Relaxed structures from a DFT study of S on As's site at the As core of the 30° Shockley partial in GaAs (F-43m)

They can include metastable forms and reference structures, such as a clean host or a free molecule. Learned potentials proposed many of the starting structures, and made any amorphous part.

The defect in the dipole's cell (As287Ga288S, charge +1), relaxed in r2SCAN:
576
Lattice="21.4436 -19.6645 0.9696 20.3312 19.6645 -0.8532 0 0 16.0337" pbc="T T T"
As 12.496 9.411 -0.36
Ga 28.723 10.222 -0.288
As 17.196 6.133 -0.182
As 24.152 6.121 -0.152
Ga 19.519 6.941 -0.15
Ga 26.458 6.934 -0.206
As 19.489 9.394 -0.163
As 26.426 9.387 -0.21
Ga 14.833 10.218 -0.233
Ga 21.807 10.206 -0.158
As 14.856 12.677 -0.205
Ga 24.115 13.474 -0.153
As 21.914 2.849 -0.072
Ga 17.258 3.684 -0.113
Ga 24.219 3.668 -0.098
As 21.805 12.661 -0.124
Ga 17.188 13.488 -0.133
As 24.134 15.933 -0.079
Ga 22.027 0.397 0.045
As 17.251 15.943 -0.047
Ga 19.58 16.776 -0.021
As 12.968 -0.455 0.142
Ga 15.216 0.415 0.056
Ga 26.861 -2.859 0.237
Ga 12.989 -2.918 0.291
As 29.294 -6.939 0.403
As 31.643 -3.587 0.395
Ga 10.727 -6.301 0.475
Ga 31.623 -6.068 0.496
As 10.755 -3.885 0.483
As 8.392 -7.006 0.594
Ga 6.096 -2.906 0.715
As 6.126 -0.415 0.842
Ga 33.999 -2.807 0.861
Ga 3.879 0.431 0.96
As 41.223 -0.425 1.097
Ga 38.932 0.411 1.159
As 4.197 2.872 1.212
Ga 6.536 3.676 1.235
As 34.162 -0.366 1.278
As 6.642 6.123 1.39
Ga 34.489 3.747 1.505
As 34.525 6.189 1.535
Ga 8.982 6.933 1.547
Ga 11.329 10.254 1.618
As 11.406 2.8 1.681
As 32.19 2.994 1.674
As 13.689 6.132 1.722
Ga 29.908 6.994 1.671
As 29.891 9.435 1.693
As 9.584 -0.602 1.768
Ga 13.741 3.68 1.808
Ga 27.68 3.676 1.849
As 27.622 6.133 1.789
Ga 16.023 6.947 1.808
As 16.001 9.402 1.785
As 22.962 9.388 1.842
Ga 18.329 10.213 1.839
Ga 25.271 10.199 1.803
As 25.262 12.653 1.833
As 18.433 2.856 1.911
As 25.383 2.854 1.91
Ga 20.748 3.67 1.92
As 20.681 6.122 1.862
Ga 22.995 6.935 1.852
As 18.34 12.668 1.874
Ga 20.659 13.484 1.892
As 23.22 -0.422 2.048
As 30.042 -0.41 1.954
Ga 25.521 0.401 2.009
As 20.707 15.941 1.975
Ga 23.02 16.767 1.956
As 16.279 -0.416 2.114
Ga 11.779 0.391 2.084
Ga 18.579 0.408 2.07
As 18.729 -16.789 2.208
Ga 21.037 -15.955 2.174
As 21.043 -3.686 2.191
Ga 16.412 -2.87 2.218
Ga 23.356 -2.872 2.192
As 21.101 -13.501 2.251
Ga 16.496 -12.669 2.311
Ga 23.416 -12.679 2.257
As 16.5 -10.219 2.335
As 23.446 -10.225 2.288
Ga 18.808 -9.405 2.29
Ga 25.77 -9.414 2.331
As 18.788 -6.953 2.274
As 25.767 -6.959 2.306
Ga 21.1 -6.138 2.257
As 14.118 -3.705 2.308
As 28.052 -3.68 2.285
Ga 30.373 -2.822 2.32
Ga 14.156 -6.161 2.353
Ga 28.092 -6.135 2.378
Ga 9.549 -3.007 2.416
Ga 32.169 0.654 2.376
As 30.447 -10.26 2.486
Ga 11.875 -9.443 2.466
As 11.861 -6.998 2.496
As 32.793 -6.936 2.537
Ga 7.233 -6.209 2.613
As 7.25 -3.758 2.662
Ga 7.483 0.389 2.733
Ga 35.136 -6.15 2.757
As 35.19 -3.693 2.843
Ga 37.545 -2.89 2.936
As 2.826 -0.43 2.973
Ga 0.541 0.419 3.035
As 37.79 -0.437 3.145
Ga 35.506 0.366 3.243
S 7.77 2.819 3.241
As 35.617 2.856 3.46
Ga 10.249 3.62 3.638
As 10.147 6.082 3.599
Ga 33.378 6.988 3.56
Ga 31.084 3.846 3.689
As 31.049 6.261 3.679
Ga 12.504 6.929 3.704
As 12.491 9.402 3.652
Ga 28.736 10.221 3.718
As 14.93 2.853 3.846
As 28.841 2.859 3.841
As 17.193 6.127 3.827
Ga 26.466 6.945 3.799
As 19.493 9.395 3.844
As 26.432 9.398 3.796
Ga 14.829 10.218 3.778
As 14.845 12.681 3.806
As 21.918 2.852 3.934
Ga 17.261 3.674 3.895
Ga 24.221 3.669 3.908
As 24.16 6.123 3.854
Ga 19.518 6.94 3.859
Ga 21.811 10.211 3.85
As 21.82 12.67 3.883
Ga 17.179 13.487 3.881
Ga 24.134 13.489 3.855
As 24.188 15.954 3.926
Ga 22.063 0.401 4.043
Ga 28.913 0.379 3.979
As 17.232 15.943 3.973
Ga 19.56 16.773 3.994
As 19.768 -0.418 4.064
As 26.628 -0.423 4.057
Ga 15.066 0.408 4.09
As 22.177 -16.783 4.174
Ga 17.577 -15.963 4.231
Ga 24.494 -15.938 4.183
As 17.578 -3.69 4.219
As 24.531 -3.694 4.22
Ga 19.88 -2.87 4.186
As 12.739 -0.439 4.203
As 17.637 -13.504 4.299
As 24.574 -13.49 4.268
Ga 19.944 -12.681 4.264
Ga 26.9 -12.676 4.33
As 19.962 -10.225 4.292
As 26.949 -10.221 4.35
Ga 22.277 -9.408 4.289
As 15.327 -6.964 4.342
As 22.264 -6.955 4.271
Ga 17.631 -6.143 4.28
Ga 24.585 -6.146 4.295
Ga 12.943 -2.891 4.301
Ga 26.849 -2.867 4.253
As 13.048 -10.24 4.438
Ga 15.348 -9.413 4.351
As 29.298 -6.933 4.409
As 31.66 -3.584 4.399
Ga 29.283 -9.404 4.461
Ga 10.671 -6.145 4.487
Ga 31.63 -6.065 4.501
As 10.637 -3.66 4.502
As 8.384 -6.992 4.603
Ga 6.178 -2.896 4.706
As 6.425 -0.407 4.817
Ga 34.04 -2.845 4.854
Ga 4.082 0.414 4.929
Ga 32.255 0.649 4.86
As 41.151 -0.426 5.128
Ga 38.862 0.415 5.202
As 4.259 2.871 5.178
As 34.38 -0.432 5.274
Ga 6.585 3.7 5.278
As 6.656 6.149 5.35
Ga 34.51 3.752 5.484
As 34.533 6.193 5.544
As 32.228 2.974 5.638
Ga 8.993 6.945 5.576
Ga 11.332 10.261 5.629
As 11.388 2.776 5.736
As 13.681 6.116 5.74
Ga 29.902 7.003 5.709
As 29.889 9.442 5.713
Ga 13.74 3.656 5.816
Ga 27.671 3.681 5.828
As 27.617 6.137 5.798
Ga 16.018 6.939 5.816
As 15.999 9.396 5.792
As 22.961 9.386 5.85
Ga 18.329 10.209 5.845
Ga 25.27 10.195 5.812
As 25.257 12.647 5.848
As 30.243 -0.352 5.948
As 18.44 2.857 5.917
As 25.375 2.854 5.919
Ga 20.753 3.67 5.927
As 20.684 6.122 5.869
Ga 22.997 6.933 5.857
As 18.344 12.665 5.878
Ga 20.664 13.486 5.895
Ga 23.034 16.779 5.948
Ga 18.598 0.408 6.042
Ga 25.483 0.4 6.047
As 20.719 15.943 5.972
As 16.306 -0.422 6.063
As 23.193 -0.425 6.076
As 18.715 -16.786 6.221
Ga 21.027 -15.952 6.189
As 21.04 -3.687 6.206
Ga 16.413 -2.875 6.211
Ga 23.352 -2.874 6.205
As 21.097 -13.498 6.261
Ga 16.501 -12.666 6.319
Ga 23.412 -12.669 6.273
As 16.502 -10.216 6.348
As 23.447 -10.217 6.298
Ga 18.809 -9.403 6.303
Ga 25.773 -9.405 6.344
As 18.786 -6.952 6.289
As 25.775 -6.949 6.314
Ga 14.161 -6.164 6.347
Ga 21.098 -6.139 6.27
As 14.12 -3.71 6.287
As 28.075 -3.66 6.289
Ga 30.401 -2.784 6.319
Ga 11.629 0.365 6.277
Ga 11.875 -9.446 6.441
As 11.864 -7.003 6.437
Ga 28.104 -6.12 6.385
As 30.452 -10.251 6.492
As 32.791 -6.931 6.547
Ga 7.225 -6.211 6.629
Ga 9.525 -3.015 6.628
As 7.223 -3.765 6.708
Ga 35.132 -6.146 6.778
As 35.175 -3.688 6.878
As 2.875 -0.415 6.91
Ga 37.526 -2.878 6.957
Ga 0.581 0.422 6.987
Ga 7.364 0.436 6.955
As 37.706 -0.418 7.201
As 9.521 -0.622 7.259
Ga 35.41 0.444 7.334
As 7.775 2.853 7.269
As 35.6 2.902 7.481
Ga 10.16 3.62 7.647
As 10.16 6.092 7.613
Ga 33.37 6.994 7.567
Ga 31.085 3.727 7.675
As 31.069 6.181 7.677
Ga 12.498 6.943 7.714
As 12.497 9.413 7.659
Ga 28.721 10.224 7.728
As 28.813 2.884 7.839
As 17.198 6.134 7.835
Ga 26.458 6.934 7.811
As 26.426 9.387 7.806
Ga 14.835 10.219 7.785
As 14.857 12.678 7.811
Ga 29 0.439 7.912
As 21.914 2.849 7.946
As 14.949 2.852 7.856
Ga 17.265 3.684 7.9
Ga 24.219 3.668 7.919
As 24.152 6.121 7.864
Ga 19.521 6.942 7.866
As 19.49 9.395 7.853
Ga 21.807 10.206 7.858
As 21.806 12.661 7.893
Ga 17.19 13.489 7.884
Ga 24.114 13.476 7.865
As 24.137 15.932 7.938
As 26.7 -0.411 8.033
As 17.253 15.944 7.969
Ga 19.583 16.778 7.995
As 19.725 -0.417 8.083
Ga 15.22 0.413 8.072
Ga 22.028 0.397 8.063
As 22.204 -16.783 8.164
Ga 17.578 -15.957 8.247
Ga 24.531 -15.947 8.179
As 17.561 -3.685 8.23
As 24.541 -3.686 8.226
Ga 19.866 -2.868 8.196
As 12.975 -0.459 8.164
As 17.636 -13.5 8.31
As 24.587 -13.496 8.265
Ga 19.945 -12.679 8.276
Ga 26.918 -12.697 8.336
As 19.966 -10.224 8.302
Ga 22.28 -9.406 8.301
As 22.271 -6.953 8.28
Ga 17.618 -6.139 8.291
Ga 24.591 -6.14 8.303
Ga 12.989 -2.922 8.307
Ga 26.861 -2.858 8.254
As 13.027 -10.22 8.447
As 26.954 -10.234 8.353
Ga 15.335 -9.412 8.361
As 15.311 -6.959 8.354
As 29.294 -6.935 8.419
As 31.643 -3.585 8.411
Ga 29.283 -9.405 8.471
Ga 10.729 -6.309 8.488
Ga 31.624 -6.065 8.513
As 10.758 -3.899 8.497
As 8.39 -7.004 8.609
Ga 6.099 -2.902 8.733
Ga 34 -2.806 8.877
As 6.141 -0.424 8.873
Ga 3.902 0.444 8.979
As 41.227 -0.423 9.112
Ga 38.935 0.412 9.174
As 4.223 2.886 9.217
As 34.162 -0.365 9.295
Ga 6.577 3.695 9.276
As 6.64 6.148 9.385
Ga 34.489 3.748 9.523
As 34.525 6.19 9.553
Ga 8.983 6.94 9.579
Ga 11.331 10.26 9.636
As 11.43 2.811 9.706
As 32.19 2.995 9.691
As 13.693 6.134 9.741
Ga 29.907 6.995 9.688
As 29.889 9.436 9.709
As 9.586 -0.624 9.784
Ga 13.748 3.68 9.818
As 27.621 6.133 9.806
Ga 16.023 6.95 9.824
As 16.003 9.404 9.803
Ga 25.271 10.199 9.819
As 25.262 12.652 9.85
As 18.433 2.857 9.929
As 25.382 2.854 9.927
Ga 20.747 3.67 9.937
Ga 27.679 3.676 9.867
As 20.681 6.122 9.879
Ga 22.994 6.934 9.869
As 22.962 9.388 9.859
Ga 18.33 10.214 9.855
As 18.341 12.67 9.891
Ga 20.66 13.486 9.908
As 30.042 -0.409 9.971
Ga 25.52 0.401 10.026
As 20.709 15.943 9.991
Ga 23.024 16.773 9.971
As 16.279 -0.415 10.133
As 23.219 -0.422 10.066
Ga 11.768 0.395 10.095
Ga 18.578 0.408 10.088
As 18.736 -16.788 10.222
Ga 21.047 -15.956 10.188
As 21.043 -3.686 10.209
Ga 16.41 -2.868 10.235
Ga 23.356 -2.873 10.21
As 21.106 -13.502 10.266
Ga 16.496 -12.668 10.329
Ga 23.422 -12.681 10.278
As 23.449 -10.227 10.305
Ga 18.808 -9.404 10.309
Ga 25.773 -9.417 10.348
As 18.788 -6.952 10.292
As 25.769 -6.961 10.322
Ga 21.1 -6.138 10.275
As 14.117 -3.705 10.327
As 28.052 -3.679 10.301
Ga 30.373 -2.821 10.337
As 16.5 -10.218 10.353
Ga 14.155 -6.16 10.371
Ga 28.092 -6.134 10.396
Ga 9.556 -3.014 10.427
Ga 32.169 0.654 10.393
As 30.451 -10.253 10.502
Ga 11.874 -9.442 10.484
As 11.86 -6.998 10.514
As 32.795 -6.931 10.553
Ga 7.232 -6.204 10.629
As 7.25 -3.757 10.682
Ga 35.137 -6.147 10.774
Ga 7.499 0.414 10.759
As 35.192 -3.691 10.859
Ga 37.547 -2.889 10.952
As 2.833 -0.425 10.986
Ga 0.548 0.421 11.049
As 37.791 -0.435 11.16
Ga 35.508 0.367 11.259
As 7.797 2.829 11.272
As 35.62 2.856 11.475
Ga 10.169 3.595 11.626
As 10.166 6.077 11.612
Ga 33.377 6.99 11.578
Ga 31.083 3.846 11.706
As 31.049 6.262 11.695
Ga 12.496 6.938 11.718
As 12.497 9.41 11.667
Ga 28.735 10.222 11.735
As 17.192 6.127 11.844
Ga 26.465 6.945 11.816
As 26.431 9.398 11.813
Ga 14.83 10.224 11.794
As 14.848 12.685 11.823
As 14.927 2.856 11.865
As 28.841 2.86 11.858
Ga 17.255 3.674 11.913
Ga 24.22 3.669 11.926
As 24.159 6.123 11.871
Ga 19.515 6.939 11.876
As 19.491 9.393 11.861
Ga 21.809 10.208 11.867
As 21.816 12.666 11.9
Ga 17.18 13.489 11.898
Ga 24.129 13.483 11.871
As 24.18 15.944 11.943
Ga 28.913 0.379 11.997
As 21.916 2.852 11.952
As 17.233 15.945 11.99
Ga 19.56 16.774 12.009
As 19.766 -0.417 12.083
As 26.628 -0.424 12.074
Ga 15.06 0.412 12.106
Ga 22.062 0.401 12.06
As 22.186 -16.783 12.188
Ga 17.581 -15.963 12.245
Ga 24.51 -15.948 12.197
As 17.577 -3.689 12.236
As 24.532 -3.697 12.238
Ga 19.879 -2.869 12.203
As 12.734 -0.435 12.217
As 17.639 -13.505 12.315
As 24.582 -13.496 12.284
Ga 19.947 -12.683 12.28
Ga 26.911 -12.683 12.348
As 19.964 -10.227 12.309
Ga 22.28 -9.41 12.306
As 22.265 -6.957 12.288
Ga 24.587 -6.15 12.313
Ga 17.63 -6.141 12.298
Ga 12.94 -2.885 12.319
Ga 26.849 -2.868 12.27
As 26.952 -10.224 12.368
Ga 15.347 -9.412 12.369
As 15.326 -6.963 12.359
As 29.299 -6.932 12.426
As 31.66 -3.583 12.416
As 13.047 -10.238 12.457
Ga 29.284 -9.402 12.478
Ga 10.669 -6.143 12.506
Ga 31.63 -6.064 12.518
As 10.637 -3.66 12.52
As 8.382 -6.992 12.619
Ga 6.166 -2.906 12.733
As 6.412 -0.439 12.824
Ga 34.041 -2.844 12.87
Ga 4.086 0.415 12.948
Ga 32.256 0.649 12.877
As 41.152 -0.425 13.141
Ga 38.863 0.415 13.217
As 4.247 2.871 13.215
As 34.381 -0.431 13.29
Ga 6.587 3.682 13.275
As 6.649 6.138 13.382
Ga 34.511 3.752 13.5
As 34.534 6.193 13.56
Ga 8.987 6.938 13.571
Ga 11.33 10.261 13.642
As 11.384 2.789 13.731
As 32.229 2.975 13.654
Ga 29.902 7.004 13.726
As 29.888 9.442 13.73
Ga 13.724 3.656 13.833
Ga 27.671 3.681 13.844
As 13.679 6.117 13.752
As 27.617 6.137 13.815
Ga 16.014 6.939 13.832
As 15.999 9.396 13.808
Ga 25.27 10.194 13.829
As 18.434 2.857 13.937
As 25.375 2.854 13.936
Ga 20.749 3.67 13.946
As 20.682 6.122 13.886
Ga 22.995 6.933 13.875
As 22.96 9.386 13.867
Ga 18.327 10.208 13.862
As 25.256 12.646 13.864
As 18.343 12.664 13.895
Ga 20.662 13.484 13.912
As 30.244 -0.352 13.965
As 20.715 15.941 13.989
Ga 23.028 16.775 13.963
As 16.302 -0.42 14.08
As 23.193 -0.425 14.092
Ga 18.595 0.408 14.06
Ga 25.483 0.4 14.064
As 18.717 -16.787 14.237
Ga 21.031 -15.954 14.202
As 21.04 -3.688 14.222
Ga 16.411 -2.872 14.229
Ga 23.352 -2.875 14.221
As 21.1 -13.5 14.278
Ga 16.502 -12.666 14.334
Ga 23.417 -12.675 14.286
As 23.449 -10.221 14.315
Ga 18.809 -9.404 14.319
As 18.787 -6.952 14.305
As 25.777 -6.955 14.334
Ga 21.098 -6.14 14.286
As 14.118 -3.708 14.304
As 28.076 -3.661 14.306
Ga 30.402 -2.785 14.336
Ga 11.628 0.388 14.287
As 16.502 -10.217 14.365
Ga 25.777 -9.414 14.363
Ga 14.16 -6.162 14.365
Ga 28.104 -6.122 14.402
As 30.452 -10.255 14.507
Ga 11.874 -9.442 14.46
As 11.862 -6.998 14.458
As 32.791 -6.931 14.564
Ga 7.226 -6.215 14.649
Ga 9.522 -3.007 14.644
As 7.224 -3.771 14.729
Ga 35.131 -6.145 14.794
As 35.175 -3.687 14.895
As 2.865 -0.421 14.92
Ga 7.35 0.427 14.947
Ga 37.526 -2.877 14.974
Ga 0.574 0.42 15.005
As 37.706 -0.418 15.217
As 9.515 -0.608 15.271
As 7.765 2.844 15.315
Ga 35.41 0.444 15.35
As 35.6 2.901 15.497
Ga 10.147 3.619 15.641
As 10.158 6.09 15.619
Ga 33.371 6.993 15.584
Ga 31.086 3.727 15.691
As 31.069 6.18 15.693
Ga 12.495 6.942 15.724
Ga 29 0.439 15.929
As 14.938 2.853 15.875
As 28.814 2.883 15.856
As 19.724 -0.417 16.099
As 26.7 -0.411 16.05
As 22.191 -16.785 16.19
Ga 24.515 -15.952 16.188
As 17.561 -3.686 16.246
As 24.542 -3.686 16.243
Ga 19.867 -2.868 16.212
Ga 17.578 -15.958 16.263
As 17.636 -13.501 16.326
As 24.584 -13.501 16.286
Ga 19.945 -12.68 16.29
As 19.967 -10.225 16.318
Ga 22.281 -9.407 16.315
As 22.271 -6.953 16.296
Ga 17.618 -6.14 16.307
Ga 24.591 -6.14 16.318
Ga 26.919 -12.712 16.353
As 26.954 -10.245 16.381
Ga 15.336 -9.412 16.377
As 15.312 -6.959 16.369
As 13.027 -10.221 16.463
Ga 29.282 -9.411 16.484
